Relaxed structures: Pnma Ca2Si(011) on Cc Cu2GeS3(010)

1 cell of Ca2Si(011) on 2 of Cu2GeS3(010), with [100] along [101]; the film is strained by +2.3% and −2.0% in the plane and −0.2% along its normal. The learned potential PET-MAD placed the film on the substrate, for up to three pairs of terminations. DFT then relaxed up to 6 Å on each side of the interface, with the rest of the substrate held and the rest of the film rigid, and the same atoms of each slab alone.

The interface (48 Ca, 32 Cu, 16 Ge, 48 S and 24 Si atoms), relaxed in r2SCAN+rVV10:
168
Lattice="-4.3048 6.0674 0 -8.4963 -6.0674 0 0 0 60.48" pbc="T T F"
S -10.55 -0.777 7.103
S -4.15 -0.777 7.103
S -8.415 -3.732 7.196
S -6.32 2.336 7.196
Ge -10.279 -2.809 7.784
Ge -8.184 3.259 7.784
Cu -12.375 0.239 7.89
Cu -5.974 0.239 7.89
Cu -9.631 -0.06 9.094
Cu -3.231 -0.06 9.094
Cu -7.413 -3.082 9.174
S -7.436 -0.78 9.244
S -9.548 2.242 9.151
S -3.148 2.242 9.151
Cu -5.318 2.985 9.174
S -5.34 5.287 9.244
Ge -6.319 -0.128 11.023
Ge -4.224 5.94 11.023
S -8.486 -3.848 11.07
Cu -10.644 -3.025 11.054
Cu -4.243 -3.025 11.054
S -10.6 -0.742 11.053
S -4.199 -0.742 11.053
S -6.39 2.219 11.07
S -7.449 -0.81 12.92
Cu -9.601 -0.001 12.949
Cu -3.2 -0.001 12.949
S -9.55 2.277 12.942
S -3.15 2.277 12.942
S -5.353 5.258 12.92
Ge -7.357 -3.15 12.975
Ge -5.261 2.917 12.975
S -8.473 -3.805 14.761
Cu -10.616 -3.036 14.815
S -10.626 -0.771 14.823
S -4.225 -0.771 14.823
Cu -12.768 -0.002 14.769
Cu -6.367 -0.002 14.769
S -6.377 2.263 14.761
Cu -8.52 3.032 14.815
Cu -7.448 -3.034 16.635
S -7.398 -0.757 16.642
Ge -9.51 -0.117 16.609
Ge -3.109 -0.117 16.609
Cu -5.352 3.033 16.635
S -5.302 5.311 16.642
S -9.601 2.224 16.664
S -3.2 2.224 16.664
S -8.446 -3.791 18.527
S -10.649 -0.81 18.505
S -4.248 -0.81 18.505
Cu -6.4 -0.001 18.534
Cu 0 -0.001 18.534
S -6.35 2.277 18.527
Ge -10.557 -3.15 18.56
Ge -8.462 2.917 18.56
S -9.578 2.263 20.346
S -3.177 2.263 20.346
Cu -7.415 -3.036 20.4
S -7.425 -0.771 20.408
Cu -9.568 -0.002 20.354
Cu -3.167 -0.002 20.354
Cu -5.32 3.032 20.4
S -5.329 5.297 20.408
S -8.496 -3.843 22.249
Cu -4.248 -3.034 22.22
S -10.598 -0.757 22.227
S -4.197 -0.757 22.227
Ge -12.71 -0.117 22.194
Ge -6.309 -0.117 22.194
S -6.401 2.224 22.249
Cu -2.152 3.033 22.22
Ge -7.333 -3.129 24.119
S -7.474 -0.776 24.1
S -9.553 2.227 24.06
Ge -5.164 2.915 24.083
S -5.38 5.251 24.072
Cu -3.261 -0.076 24.235
Cu -9.628 -0.038 24.174
S -3.076 2.205 24.154
Cu -6.087 0.098 25.614
Cu -12.704 -0.039 25.871
S -6.332 2.328 25.898
Cu -8.564 2.991 25.937
S -8.393 -3.784 25.954
S -10.604 -0.868 26.021
S -4.201 -0.855 26.163
Cu -2.263 2.955 26.188
Cu -4.858 3.598 27.136
Cu -6.537 -2.984 27.197
S -1.156 -0.409 27.763
S -9.113 1.723 27.777
Ge -9.964 -0.446 28.198
S -3.36 2.262 28.168
Ge -3.443 -0.253 28.328
S -7.511 -1.398 28.522
Ca -6.428 1.562 28.849
Ca -8.699 -4.044 28.921
Ca -4.367 4.698 30.019
Ca -5.23 -3.04 30.062
Si -2.658 2.356 30.443
Si -6.866 -0.698 30.625
Ca -9.572 -1.447 31.324
Ca -4.243 0.055 31.416
Si -11.3 0.985 31.379
Si -6.827 3.679 31.352
Ca -1.126 0.984 32.651
Ca -7.734 1.222 32.683
Ca -4.335 3.257 33.143
Ca -6.625 -2.562 33.174
Ca -3.251 -1.793 34.221
Ca -11.004 0.099 34.221
Si -9.447 -2.503 34.368
Si -5.204 0.538 34.368
Si -9.31 2.185 35.551
Si -5.052 5.215 35.551
Ca -7.729 -0.414 35.706
Ca -2.687 1.487 35.705
Ca -7.863 -3.804 36.783
Ca -5.913 2.479 36.786
Ca -10.947 -1.446 37.364
Ca -4.699 -1.231 37.366
Ca -1.379 -0.457 38.445
Ca -9.131 1.446 38.443
Si -7.56 -1.155 38.602
Si -3.316 1.886 38.601
Si -11.661 0.495 39.785
Si -7.423 3.533 39.784
Ca -9.295 -3.232 39.939
Ca -5.841 0.934 39.94
Ca -5.975 -2.456 41.017
Ca -4.025 3.827 41.019
Ca -9.059 -0.098 41.598
Ca -2.812 0.117 41.6
Ca -7.987 -5.176 42.679
Ca -7.243 2.794 42.677
Si -9.925 -2.834 42.835
Si -5.672 0.193 42.836
Si -9.773 1.843 44.018
Si -5.535 4.881 44.018
Ca -7.408 -1.884 44.173
Ca -3.953 2.282 44.173
Ca -4.088 -1.108 45.25
Ca -10.634 -0.892 45.253
Ca -9.42 -4.602 45.833
Ca -7.171 1.25 45.832
Ca -6.1 -3.828 46.913
Ca -5.356 4.142 46.911
Si -8.037 -1.486 47.069
Si -3.784 1.541 47.069
Si -12.144 0.162 48.252
Si -7.886 3.191 48.252
Ca -10.562 -2.437 48.407
Ca -5.52 -0.536 48.406
Ca -2.141 0.233 49.53
Ca -8.737 0.515 49.542
Ca -7.528 -3.431 49.997
Ca -5.45 2.672 50.002
Ca -4.452 -2.231 51.208
Ca -11.82 -0.867 51.206
Si -10.17 -3.285 51.287
Si -6.185 0.123 51.29
Si -10.152 1.391 52.399
Si -6.084 4.673 52.402
Ca -8.518 -1.161 52.641
Ca -3.642 0.98 52.637
Ca -8.696 -4.932 53.377
Ca -7.257 2.053 53.376

The strained slab of Pnma Ca2Si(011) alone (48 Ca and 24 Si atoms), relaxed in r2SCAN+rVV10:
72
Lattice="-4.3048 6.0674 0 -8.4963 -6.0674 0 0 0 38.4" pbc="T T F"
Ca -8.521 -3.399 7.157
Ca -5.746 1.715 7.157
Ca -5.045 -3.273 7.849
Ca -4.498 4.972 7.852
Si -6.951 -0.901 8.122
Si -2.883 2.385 8.126
Si -11.341 1.014 9.195
Si -6.823 3.66 9.197
Ca -9.705 -1.42 9.311
Ca -4.271 -0.059 9.311
Ca -7.585 1.107 10.505
Ca -1.198 1.132 10.511
Ca -6.563 -2.516 10.969
Ca -4.274 3.28 10.967
Ca -3.188 -1.789 12.113
Ca -10.982 0.177 12.113
Si -9.373 -2.448 12.257
Si -5.13 0.593 12.257
Si -9.237 2.24 13.44
Si -4.978 5.27 13.44
Ca -7.655 -0.359 13.595
Ca -2.613 1.543 13.595
Ca -7.789 -3.749 14.672
Ca -5.839 2.535 14.675
Ca -10.873 -1.391 15.253
Ca -4.625 -1.176 15.255
Ca -1.305 -0.402 16.335
Ca -9.057 1.501 16.332
Si -7.486 -1.1 16.491
Si -3.243 1.941 16.49
Si -11.587 0.55 17.674
Si -7.349 3.588 17.674
Ca -9.221 -3.177 17.828
Ca -5.767 0.989 17.829
Ca -5.901 -2.401 18.906
Ca -3.951 3.883 18.909
Ca -8.985 -0.043 19.487
Ca -2.738 0.172 19.489
Ca -7.913 -5.121 20.568
Ca -7.169 2.849 20.566
Si -9.851 -2.779 20.724
Si -5.598 0.248 20.725
Si -9.7 1.898 21.907
Si -5.461 4.936 21.907
Ca -7.334 -1.829 22.062
Ca -3.879 2.337 22.062
Ca -4.014 -1.053 23.14
Ca -10.56 -0.837 23.142
Ca -9.347 -4.547 23.723
Ca -7.097 1.305 23.721
Ca -6.026 -3.773 24.802
Ca -5.282 4.197 24.8
Si -7.964 -1.431 24.958
Si -3.711 1.596 24.958
Si -12.07 0.217 26.141
Si -7.812 3.246 26.141
Ca -10.488 -2.382 26.296
Ca -5.446 -0.481 26.296
Ca -2.067 0.289 27.42
Ca -8.663 0.57 27.432
Ca -7.454 -3.375 27.886
Ca -5.376 2.727 27.892
Ca -4.378 -2.176 29.097
Ca -11.746 -0.812 29.095
Si -10.096 -3.23 29.176
Si -6.111 0.178 29.179
Si -10.078 1.447 30.288
Si -6.01 4.728 30.291
Ca -8.444 -1.106 30.53
Ca -3.568 1.035 30.526
Ca -8.622 -4.877 31.266
Ca -7.183 2.109 31.265
